Relaxed structures from a DFT study of these cases:
- an O vacancy with added H near the interface of amorphous Al2O3 on amorphous InGa3Zn2O8
- an O vacancy near the interface of amorphous Al2O3 on amorphous InGa3Zn2O8

They can include metastable forms and reference structures, such as a clean host or a free molecule. Learned potentials proposed many of the starting structures, and made any amorphous part.

A periodic cell (Al52Ga30HIn10O157Zn20, charge +3), relaxed in r2SCAN:
270
Lattice="11 0 0 0 11 0 0 0 25.3497" pbc="T T T"
Ga 5.066 4.735 0.035
O 7.954 9.519 0.056
O 0.251 9.927 0.232
Ga 8.398 3.853 0.262
In 2.318 3.869 0.59
Zn 3.637 0.65 0.683
Zn 7.756 0.415 0.756
O 5.678 2.999 0.945
Ga 9.57 9.1 0.896
O 3.746 5.495 1.115
O 8.929 5.401 1.205
Ga 3.09 7.309 1.198
In 10.884 6.174 1.262
O 1.315 7.779 1.323
O 2.997 2.244 1.68
O 8.918 2.758 1.659
O 3.182 10.082 1.671
O 0.318 0.937 1.814
Zn 10.845 2.81 1.833
Zn 1.318 9.952 1.932
O 6.293 0.396 2.113
O 8.967 10.526 2.122
H 5.001 5.655 2.191
O 0.808 4.438 2.292
O 9.762 7.803 2.294
Ga 5.952 2.131 2.551
Zn 8.208 6.446 2.727
O 3.996 7.849 2.671
O 5.7 5.608 2.887
O 7.11 7.994 2.902
Ga 10.178 0.346 3.273
Zn 8.613 3.695 3.298
Ga 3.75 9.696 3.382
In 7.22 10 3.401
Ga 2.803 1.952 3.469
Ga 5.537 7.429 3.597
O 0.316 9.84 3.644
O 4.595 2.58 3.827
O 7.173 2.492 3.902
O 0.838 6.694 3.94
Ga 10.631 8.078 3.915
O 2.889 0.263 4.098
Zn 4.633 4.612 4.125
Ga 1.207 4.788 4.08
O 9.919 1.924 4.267
O 8.532 5.283 4.276
O 5.365 9.545 4.302
O 1.716 2.921 4.534
O 2.957 5.248 4.813
O 8.651 10.703 4.829
O 2.919 8.843 5.049
Zn 1.612 10.346 5.144
Ga 8.195 1.528 5.168
Zn 2.271 7.059 5.276
O 5.208 7.168 5.381
Ga 5.417 2.399 5.542
O 9.858 7.991 5.551
O 5.824 4.217 5.697
O 0.381 4.654 5.785
Zn 10.57 2.889 5.93
O 6.546 1.026 5.99
Ga 4.57 8.82 6.028
In 7.726 4.989 6.221
O 8.615 2.837 6.501
In 2.324 3.809 6.536
Zn 10.6 6.342 6.484
Zn 4.736 5.781 6.596
O 0.486 10.301 6.645
O 3.965 2.405 6.7
In 9.086 9.587 6.67
O 4.476 10.417 6.985
O 1.369 7.131 7.088
O 7.052 9.158 7.176
O 0.885 2.415 7.436
Ga 6.251 10.792 7.404
O 9.148 5.68 7.481
O 3.387 5.111 7.735
Ga 0.828 8.744 7.701
Zn 1.456 0.543 7.788
O 6.292 5.911 7.765
O 4.172 8.029 7.873
O 8.865 0.223 8.098
Ga 4.404 1.945 8.418
O 10.104 8.694 8.369
In 8.046 2.205 8.515
O 6.112 1.223 8.63
Ga 3.819 9.797 8.711
Zn 2.887 6.679 8.765
In 6.177 7.828 8.785
O 1.967 9.558 8.836
O 3.134 0.745 8.902
Ga 0.396 2.724 9.234
Ga 5.615 4.806 9.17
O 7.225 3.961 9.333
Zn 8.849 5.097 9.278
O 9.681 3.196 9.526
O 4.507 3.324 9.628
O 5.517 9.769 9.551
O 0.256 0.868 9.727
O 1.624 3.965 9.813
Ga 9.585 10.959 9.82
Ga 9.503 7.909 9.901
O 4.862 6.286 10.013
O 7.771 7.362 9.996
Zn 1.903 0.067 10.39
O 10.057 6.232 10.381
Zn 6.289 0.271 10.548
O 2.02 6.976 10.534
O 8.191 1.018 10.558
Ga 3.097 3.372 10.811
O 9.846 9.476 10.949
In 0.752 5.406 11.175
O 3.037 9.799 11.242
O 2.463 1.782 11.508
In 9.132 2.605 11.662
Zn 7.912 6.325 11.743
Ga 4.507 6.35 11.823
Ga 2.21 8.3 11.845
O 5.323 1.051 12.035
O 0.011 3.516 12
O 3.544 4.683 12.042
O 8.278 4.486 12.175
O 6.14 6.894 12.437
Zn 3.686 0.18 12.481
O 10.295 1.076 12.8
Ga 1.07 1.592 12.771
Ga 9.897 9.126 12.823
O 3.498 7.472 12.932
O 8.554 7.856 12.952
O 0.671 8.34 12.978
O 0.65 5.645 13.289
O 1.972 0.076 13.435
Ga 6.2 1.877 13.388
Ga 6.797 8.262 13.533
O 8.046 2.123 13.624
O 6.014 3.694 13.633
Al 0.087 4.056 13.724
Zn 4.129 4.099 13.756
Al 7.844 4.1 13.84
O 6.615 10.057 13.751
O 1.309 2.835 14.075
Al 0.737 7.071 14.268
O 9.743 10.032 14.421
Ga 9.467 0.943 14.571
O 9.568 4.031 14.621
O 7.532 5.612 14.805
Al 3.77 7.5 14.766
O 4.238 5.706 14.974
O 3.388 9.304 15.034
O 5.551 1.379 15.104
O 5.788 7.63 15.066
Al 2.028 10.483 15.066
O 2.131 6.797 15.264
O 10.378 7.289 15.335
Al 6.525 10.868 15.286
O 3.341 3.412 15.487
Al 5.903 5.802 15.606
Al 8.818 6.5 15.725
Al 1.499 2.488 15.836
Al 2.6 5.111 15.835
O 8.109 0.383 15.915
O 10.573 1.89 15.906
Al 9.989 9.008 15.929
O 2.358 0.93 16.02
O 0.735 9.665 16.001
O 0.905 4.27 16.096
O 8.302 8.222 16.066
Al 4.847 2.699 16.168
Al 9.877 3.559 16.397
O 5.868 4.138 16.466
O 5.782 9.838 16.48
Al 6.62 8.235 16.691
Al 4.117 9.389 16.651
O 8.168 2.89 16.998
O 9.051 5.193 16.954
O 4.132 7.685 17.003
O 6.724 6.398 17.177
Al 7.368 4.444 17.371
Al 8.084 1.217 17.48
O 2.743 5.288 17.581
O 4.437 1.962 17.686
Al 1.25 9.643 17.716
O 3.035 10.197 17.676
O 1.657 2.513 17.785
Al 2.818 1.028 17.9
Al 2.914 6.973 18.04
O 10.289 9.131 18.073
O 10.428 3.475 18.21
Al 1.263 4.341 18.167
O 1.504 7.991 18.205
O 6.66 0.636 18.365
O 6.904 8.583 18.414
O 9.461 0.802 18.521
Al 0.037 1.797 18.547
O 0.253 5.781 18.503
O 1.021 0.181 18.587
Al 9.604 5.119 18.876
Al 7.35 6.899 18.904
Al 10.863 7.471 18.907
O 9.1 6.915 19.038
O 7.545 4.874 19.098
Al 5.269 1.609 19.258
Al 9.573 10.214 19.344
Al 6.521 10.098 19.356
O 3.515 0.935 19.681
O 3.483 6.771 19.707
O 4.994 9.312 19.946
O 1.951 4.245 20.016
O 6.065 2.967 20.198
O 6.121 6.614 20.219
O 8.059 9.895 20.237
O 0.586 1.861 20.253
Al 1.144 0.108 20.44
Al 6.29 4.765 20.524
Al 4.757 7.689 20.513
O 9.951 4.827 20.599
O 2.306 9.664 20.624
O 5.843 0.507 20.67
O 0.292 7.521 20.654
Al 3.945 10.535 20.699
Al 2.993 5.451 20.765
O 10.563 10.323 20.781
Al 1.409 3.026 21.202
O 4.482 4.717 21.427
Al 6.829 1.866 21.528
Al 0.188 5.847 21.464
Al 1.798 8.146 21.552
O 8.454 2.742 21.846
O 1.917 6.266 21.904
O 7.311 5.066 22.005
O 3.881 7.951 22.046
Al 7.974 10.005 21.981
Al 9.021 4.412 22.055
O 1.189 0.39 22.22
O 2.833 2.456 22.204
O 0.541 3.977 22.386
O 7.794 0.622 22.507
O 3.916 10.831 22.496
Al 4.246 3.422 22.631
Al 10.816 10.265 22.622
O 9.92 6.017 22.752
O 9.306 9.153 22.776
O 6.53 9.445 22.801
O 5.753 2.525 22.889
Al 2.589 0.873 23.041
O 0.943 8.832 23.06
Al 8.864 1.782 23.365
Al 6.792 5.761 23.502
Al 9.44 7.516 23.464
Al 5.165 10.336 23.587
Al 4.144 7.585 23.724
O 10.221 0.666 23.849
O 7.723 7.182 23.905
O 9.386 3.682 23.956
O 5.141 6.161 23.962
Al 0.138 4.002 24.067
O 3.925 3.649 24.378
Al 6.894 8.645 24.374
O 5.13 8.816 24.611
O 2.182 0.639 24.7
Al 5.98 2.189 24.657
O 2.746 7.723 24.725
O 5.197 0.616 24.783
O 7.735 1.889 24.821
O 6.858 4.554 24.785
Al 1.041 8.382 24.826
O 0.943 5.235 25.016
O 10.314 7.688 24.982
Al 0.469 0.812 25.242
O 0.578 2.672 25.187

A periodic cell (Al52Ga30HIn10O157Zn20, charge +1), relaxed in r2SCAN:
270
Lattice="11 0 0 0 11 0 0 0 25.3497" pbc="T T T"
O 7.862 9.349 0.062
Ga 8.38 3.791 0.216
O 0.235 9.899 0.265
In 2.558 3.969 0.425
Zn 7.441 0.23 0.679
Zn 3.591 0.707 0.682
H 7.499 6.549 0.804
O 6.579 6.952 0.82
Ga 9.52 9.064 0.887
Ga 5.633 5.172 1.019
O 8.795 5.47 1.109
O 3.806 5.58 1.077
Ga 3.172 7.358 1.132
In 10.856 6.152 1.224
O 5.801 3.202 1.252
O 1.353 7.703 1.255
O 9.066 2.84 1.64
O 2.939 2.342 1.672
Zn 0.022 2.841 1.704
O 3.232 10.12 1.722
O 0.292 0.923 1.761
Zn 1.353 10.046 1.924
O 8.886 10.476 2.086
O 6.23 0.302 2.202
O 0.729 4.508 2.349
O 9.633 7.724 2.379
Ga 6.02 2.045 2.651
O 4.073 7.842 2.689
O 6.069 5.593 2.869
Zn 8.252 6.234 2.894
Ga 10.118 0.346 3.163
Zn 8.776 3.553 3.369
Ga 5.821 7.459 3.368
In 7.181 9.766 3.431
Ga 3.817 9.939 3.448
Ga 2.8 2.077 3.472
O 0.261 9.832 3.585
O 4.624 2.564 3.87
O 0.968 6.771 3.888
Ga 10.664 8.06 3.93
O 7.243 2.447 3.959
Zn 4.821 4.633 3.953
O 2.72 0.38 4.058
Ga 1.249 4.87 4.098
O 9.945 1.858 4.269
Zn 2.863 7.168 4.276
O 8.722 5.155 4.387
O 5.321 9.966 4.489
O 1.72 3.002 4.583
O 3.113 5.249 4.638
O 8.582 10.652 4.838
O 2.904 8.957 4.97
O 5.114 7.319 5.133
Zn 1.509 10.351 5.098
Ga 8.245 1.481 5.221
Ga 5.448 2.461 5.583
O 9.953 7.988 5.601
O 5.874 4.272 5.654
O 0.502 4.727 5.84
Zn 10.674 2.926 5.874
Ga 4.542 8.941 5.986
O 6.62 1.177 6.17
In 7.776 4.938 6.318
Zn 4.771 5.945 6.388
O 8.746 2.838 6.493
In 2.409 3.878 6.552
Zn 10.711 6.357 6.588
O 4.005 2.446 6.747
In 9.081 9.582 6.659
O 0.493 10.307 6.676
O 4.471 10.502 7.049
O 7.046 9.186 7.194
O 0.929 2.46 7.438
Ga 6.264 10.823 7.419
O 9.187 5.744 7.517
O 1.306 7.084 7.458
O 6.277 6.072 7.62
O 3.627 5.132 7.72
Zn 1.479 0.579 7.777
O 4.167 8.088 7.783
Ga 0.811 8.767 7.77
O 8.826 0.252 8.057
Ga 4.419 1.933 8.463
In 8.016 2.202 8.475
O 10.069 8.871 8.47
O 6.097 1.178 8.735
Zn 2.858 6.739 8.686
Ga 3.816 9.814 8.725
In 6.159 7.85 8.776
O 3.11 0.783 8.938
O 7.105 4.023 8.928
Ga 5.411 4.862 8.894
O 1.968 9.603 8.877
Ga 0.345 2.754 9.21
Zn 8.772 5.127 9.278
O 9.617 3.228 9.526
O 4.493 3.333 9.649
O 5.471 9.715 9.635
O 0.221 0.894 9.71
O 1.611 3.973 9.791
Ga 9.582 10.913 9.756
O 4.852 6.321 9.947
Ga 9.485 7.915 9.924
O 7.763 7.325 9.977
Zn 1.873 0.092 10.395
O 10.044 6.242 10.394
Zn 6.296 0.238 10.579
O 8.206 0.988 10.551
O 2.087 6.97 10.582
Ga 3.077 3.372 10.812
O 9.808 9.479 10.989
In 0.761 5.43 11.15
O 2.995 9.829 11.283
O 2.451 1.789 11.536
In 9.144 2.566 11.659
Zn 7.875 6.31 11.737
Ga 4.47 6.372 11.755
Ga 2.209 8.311 11.875
O 10.995 3.533 11.971
O 3.53 4.698 12.032
O 5.32 1.041 12.054
O 8.224 4.45 12.133
O 6.108 6.893 12.415
Zn 3.683 0.18 12.505
O 10.309 1.087 12.833
Ga 1.087 1.578 12.817
Ga 9.877 9.114 12.845
O 3.516 7.488 12.944
O 8.534 7.835 12.964
O 0.66 8.345 12.992
O 0.641 5.656 13.271
Ga 6.193 1.876 13.4
O 1.984 0.078 13.488
Ga 6.774 8.244 13.532
O 8.041 2.121 13.618
O 5.997 3.688 13.66
Al 0.077 4.066 13.684
Zn 4.116 4.146 13.755
Al 7.839 4.092 13.826
O 6.603 10.042 13.76
O 1.311 2.871 14.074
Al 0.736 7.069 14.266
O 9.745 10.026 14.44
Ga 9.474 0.944 14.59
O 9.571 4.038 14.596
O 7.53 5.606 14.794
Al 3.778 7.507 14.78
O 4.242 5.717 15.001
O 5.545 1.367 15.11
O 5.803 7.625 15.081
O 3.411 9.307 15.066
Al 2.046 10.481 15.122
O 2.133 6.806 15.252
O 10.378 7.284 15.333
Al 6.518 10.853 15.295
O 3.332 3.44 15.498
Al 5.91 5.799 15.62
Al 8.817 6.496 15.723
Al 1.507 2.524 15.842
O 8.106 0.379 15.907
O 10.585 1.907 15.894
Al 2.599 5.148 15.882
O 2.345 0.961 16.027
Al 9.999 8.997 15.95
O 0.738 9.654 16.029
O 0.908 4.294 16.128
O 8.312 8.217 16.08
Al 4.84 2.708 16.155
Al 9.9 3.579 16.393
O 5.873 4.135 16.474
O 5.798 9.824 16.506
Al 6.637 8.224 16.726
Al 4.131 9.374 16.7
O 8.179 2.884 16.947
O 9.069 5.193 16.938
O 4.157 7.672 17.025
O 6.755 6.384 17.18
Al 7.396 4.431 17.356
Al 8.079 1.224 17.469
O 2.748 5.331 17.626
O 2.998 10.203 17.644
O 4.409 1.956 17.653
O 1.657 2.532 17.801
Al 1.24 9.619 17.756
Al 2.788 1.026 17.906
O 10.293 9.109 18.09
O 10.41 3.459 18.217
Al 1.296 4.351 18.223
Al 3.005 7 18.171
O 1.525 7.963 18.243
O 6.644 0.646 18.334
O 9.469 0.808 18.487
Al 0.038 1.801 18.549
O 6.96 8.566 18.45
O 1.013 0.192 18.586
O 0.238 5.734 18.594
Al 9.583 5.058 18.948
Al 7.366 6.864 18.923
Al 10.874 7.438 18.953
O 7.605 4.79 19.084
O 9.109 6.871 19.095
Al 5.235 1.586 19.203
Al 9.561 10.233 19.338
Al 6.495 10.095 19.352
O 3.509 0.946 19.669
O 4.877 9.359 19.728
O 3.597 6.826 19.809
O 2.016 4.249 20.042
O 6.022 2.954 20.142
O 6.11 6.49 20.135
O 8.057 10.062 20.236
O 0.591 1.873 20.26
Al 1.118 0.126 20.468
Al 6.284 4.733 20.509
O 5.823 0.498 20.629
O 2.259 9.726 20.632
O 9.891 4.684 20.673
O 0.314 7.482 20.678
Al 5.03 7.849 20.712
Al 3.92 10.512 20.691
Al 3.058 5.496 20.811
O 10.567 10.302 20.752
Al 1.444 3.025 21.208
Al 6.656 1.857 21.475
O 4.505 4.697 21.5
Al 0.193 5.781 21.498
Al 1.843 8.123 21.553
O 6.328 8.589 21.783
O 1.921 6.223 21.935
Al 7.713 9.578 21.907
O 8.339 2.336 21.973
O 7.294 4.861 22.028
O 3.7 8.115 21.977
Al 8.989 4.186 22.136
O 2.812 2.427 22.236
O 1.125 0.373 22.275
O 0.55 3.939 22.386
O 4.029 10.921 22.515
Al 10.739 10.175 22.569
Al 4.226 3.388 22.667
O 9.23 9.067 22.684
O 9.999 5.984 22.783
O 7.204 0.087 22.895
O 5.716 2.455 22.858
Al 2.581 0.815 23.053
O 0.894 8.794 23.06
Al 8.526 1.347 23.466
Al 6.704 5.729 23.453
Al 9.451 7.467 23.45
Al 4.243 7.986 23.605
Al 5.478 10.827 23.567
O 10.041 0.487 23.848
O 7.796 7.06 23.847
O 9.343 3.754 23.934
O 5.291 6.636 23.865
Al 0.112 3.975 24.053
O 5.391 9.204 24.302
O 4.117 3.524 24.427
O 2.142 0.559 24.71
O 2.901 8.038 24.744
Al 5.786 2.64 24.771
O 6.696 4.487 24.789
Al 6.72 8.125 24.783
Al 1.073 8.411 24.83
O 5.187 0.912 24.935
O 7.608 1.915 24.899
O 0.977 5.171 25.022
O 10.31 7.683 25.003
O 0.552 2.601 25.09
Al 0.404 0.765 25.183

A periodic cell (Al52Ga30HIn10O157Zn20, net moment 1 μB), relaxed in r2SCAN:
270
Lattice="11 0 0 0 11 0 0 0 25.3497" pbc="T T T"
O 7.896 9.378 0.058
Ga 8.381 3.808 0.209
O 0.249 9.901 0.261
In 2.552 3.975 0.44
Zn 7.5 0.267 0.705
Zn 3.594 0.707 0.683
H 7.481 6.551 0.792
O 6.563 6.961 0.791
Ga 9.548 9.072 0.895
Ga 5.623 5.162 1.01
O 8.794 5.491 1.088
O 3.804 5.588 1.065
Ga 3.178 7.37 1.128
O 5.794 3.192 1.241
In 10.865 6.151 1.221
O 1.358 7.696 1.236
O 9.066 2.852 1.624
O 2.943 2.334 1.666
Zn 0.02 2.833 1.714
O 3.24 10.101 1.698
O 0.287 0.918 1.765
Zn 1.363 10.087 1.937
O 8.904 10.487 2.079
O 6.243 0.304 2.187
O 0.76 4.501 2.322
O 9.646 7.734 2.369
Ga 6.021 2.043 2.65
O 4.084 7.843 2.684
O 6.073 5.587 2.847
Zn 8.26 6.246 2.882
Ga 10.116 0.34 3.198
Zn 8.79 3.555 3.368
Ga 5.834 7.453 3.361
In 7.189 9.768 3.426
Ga 3.824 9.921 3.43
Ga 2.805 2.075 3.471
O 0.271 9.83 3.589
O 7.255 2.454 3.941
O 4.628 2.557 3.867
O 0.976 6.766 3.857
Ga 10.675 8.056 3.93
O 2.715 0.364 4.021
Zn 4.829 4.633 3.951
Ga 1.258 4.864 4.086
O 9.948 1.884 4.263
Zn 2.867 7.164 4.275
O 8.73 5.17 4.37
O 5.327 9.965 4.472
O 1.725 3.002 4.575
O 3.118 5.251 4.628
O 8.61 10.668 4.81
O 2.92 8.95 4.962
O 5.135 7.311 5.125
Zn 1.529 10.345 5.105
Ga 8.243 1.495 5.22
Ga 5.438 2.462 5.591
O 5.875 4.272 5.647
O 9.959 7.986 5.598
O 0.498 4.737 5.821
Zn 10.668 2.937 5.88
Ga 4.565 8.937 5.976
O 6.616 1.167 6.145
In 7.786 4.954 6.298
Zn 4.784 5.945 6.392
O 8.731 2.856 6.493
In 2.406 3.892 6.558
Zn 10.716 6.358 6.592
O 3.992 2.442 6.746
In 9.086 9.587 6.652
O 0.515 10.304 6.686
O 4.481 10.501 7.036
O 7.043 9.181 7.17
O 0.92 2.475 7.434
Ga 6.278 10.826 7.417
O 9.189 5.749 7.523
O 1.306 7.08 7.471
O 6.293 6.059 7.624
O 3.639 5.136 7.727
Zn 1.484 0.604 7.757
O 4.181 8.08 7.763
Ga 0.818 8.767 7.787
O 8.804 0.255 8.048
Ga 4.408 1.93 8.463
In 8.009 2.218 8.48
O 10.071 8.889 8.483
O 6.092 1.183 8.727
Zn 2.867 6.742 8.69
Ga 3.823 9.807 8.705
In 6.169 7.85 8.765
O 3.102 0.767 8.928
Ga 5.413 4.859 8.906
O 1.989 9.556 8.913
O 7.102 4.027 9.004
Ga 0.342 2.753 9.21
Zn 8.769 5.129 9.281
O 9.617 3.232 9.535
O 5.47 9.713 9.628
O 0.217 0.887 9.705
O 4.486 3.326 9.654
Ga 9.576 10.905 9.745
O 1.608 3.974 9.797
O 4.852 6.33 9.947
Ga 9.487 7.92 9.931
O 7.761 7.341 9.992
Zn 1.863 0.066 10.382
O 10.036 6.244 10.413
Zn 6.294 0.237 10.572
O 8.201 0.981 10.555
O 2.103 6.965 10.603
Ga 3.072 3.372 10.815
O 9.809 9.479 11.004
In 0.76 5.431 11.147
O 2.99 9.837 11.313
O 2.45 1.787 11.542
In 9.133 2.564 11.652
Zn 7.874 6.306 11.734
Ga 4.46 6.379 11.751
Ga 2.207 8.315 11.885
O 10.993 3.522 11.974
O 3.531 4.7 12.037
O 5.323 1.042 12.059
O 8.229 4.45 12.156
O 6.104 6.883 12.425
Zn 3.669 0.206 12.503
O 10.299 1.092 12.848
Ga 1.076 1.586 12.811
Ga 9.873 9.11 12.851
O 3.516 7.489 12.958
O 8.534 7.823 12.988
O 0.661 8.346 13.011
O 0.635 5.653 13.278
Ga 6.192 1.874 13.404
O 1.972 0.093 13.502
Ga 6.771 8.237 13.532
O 8.037 2.122 13.64
O 5.995 3.684 13.684
Al 0.066 4.063 13.677
Zn 4.116 4.147 13.754
Al 7.838 4.085 13.84
O 6.604 10.034 13.771
O 1.298 2.873 14.085
Al 0.735 7.064 14.272
O 9.74 10.022 14.449
Ga 9.471 0.942 14.595
O 9.573 4.042 14.612
O 7.527 5.597 14.812
Al 3.775 7.506 14.784
O 4.239 5.714 15.012
O 5.543 1.362 15.118
O 5.802 7.62 15.09
O 3.405 9.306 15.078
Al 2.04 10.483 15.124
O 2.131 6.801 15.261
O 10.381 7.28 15.346
Al 6.516 10.85 15.301
O 3.329 3.437 15.502
Al 5.906 5.796 15.627
Al 8.819 6.492 15.725
Al 1.502 2.521 15.847
O 8.103 0.375 15.917
O 10.583 1.906 15.912
Al 2.601 5.144 15.887
O 2.341 0.959 16.038
Al 9.998 8.994 15.952
O 0.734 9.655 16.037
O 8.312 8.21 16.093
Al 4.838 2.705 16.156
O 0.911 4.292 16.153
Al 9.898 3.578 16.401
O 5.866 4.133 16.488
O 5.796 9.821 16.514
Al 6.634 8.22 16.73
Al 4.128 9.374 16.707
O 9.066 5.194 16.948
O 8.175 2.885 16.953
O 4.156 7.673 17.033
O 6.747 6.381 17.191
Al 7.391 4.433 17.361
Al 8.075 1.224 17.474
O 2.751 5.33 17.632
O 4.406 1.954 17.656
O 2.995 10.203 17.653
O 1.655 2.53 17.81
Al 1.238 9.619 17.761
Al 2.785 1.026 17.909
O 10.291 9.108 18.098
O 10.406 3.46 18.223
Al 1.29 4.352 18.216
Al 3 7 18.171
O 1.521 7.962 18.244
O 6.641 0.644 18.336
O 9.466 0.811 18.491
Al 0.036 1.802 18.549
O 6.957 8.563 18.456
O 1.007 0.192 18.59
O 0.234 5.737 18.591
Al 7.361 6.86 18.929
Al 9.58 5.059 18.95
Al 10.869 7.439 18.956
O 7.603 4.789 19.09
O 9.105 6.871 19.105
Al 5.232 1.582 19.204
Al 9.563 10.238 19.339
Al 6.491 10.092 19.356
O 3.504 0.946 19.672
O 4.867 9.36 19.716
O 3.591 6.828 19.809
O 2.005 4.253 20.04
O 6.025 2.948 20.137
O 6.1 6.485 20.133
O 8.058 10.07 20.231
O 0.587 1.874 20.262
Al 1.117 0.129 20.47
Al 6.273 4.728 20.511
O 5.818 0.494 20.629
O 2.253 9.726 20.626
O 9.892 4.681 20.672
O 0.314 7.481 20.679
Al 5.024 7.849 20.703
Al 3.914 10.507 20.691
Al 3.053 5.494 20.807
O 10.565 10.306 20.755
Al 1.441 3.027 21.208
Al 6.652 1.854 21.476
O 4.496 4.681 21.477
Al 0.191 5.78 21.502
Al 1.843 8.126 21.553
O 6.329 8.598 21.752
O 1.921 6.225 21.935
Al 7.714 9.58 21.898
O 8.336 2.332 21.968
O 7.29 4.861 22.025
O 3.7 8.129 21.969
Al 8.983 4.19 22.134
O 2.81 2.429 22.234
O 1.128 0.375 22.274
O 0.551 3.945 22.384
O 4.028 10.918 22.512
Al 10.74 10.177 22.572
Al 4.222 3.394 22.671
O 9.229 9.068 22.677
O 9.981 5.991 22.771
O 7.2 0.085 22.889
O 5.714 2.463 22.853
Al 2.585 0.818 23.055
O 0.897 8.797 23.055
Al 6.692 5.73 23.449
Al 9.441 7.471 23.45
Al 8.524 1.345 23.462
Al 4.248 7.954 23.594
Al 5.476 10.811 23.565
O 10.04 0.484 23.843
O 5.231 6.558 23.797
O 7.773 7.08 23.832
O 9.342 3.756 23.924
Al 0.112 3.964 24.054
O 5.407 9.174 24.282
O 4.111 3.518 24.429
O 2.142 0.562 24.708
O 2.911 8.043 24.733
Al 5.78 2.63 24.77
O 6.7 4.491 24.787
Al 6.763 8.167 24.808
Al 1.081 8.412 24.828
O 5.178 0.904 24.918
O 7.607 1.915 24.89
O 0.973 5.169 25.006
O 10.311 7.689 24.992
O 0.541 2.593 25.088
Al 0.406 0.764 25.188
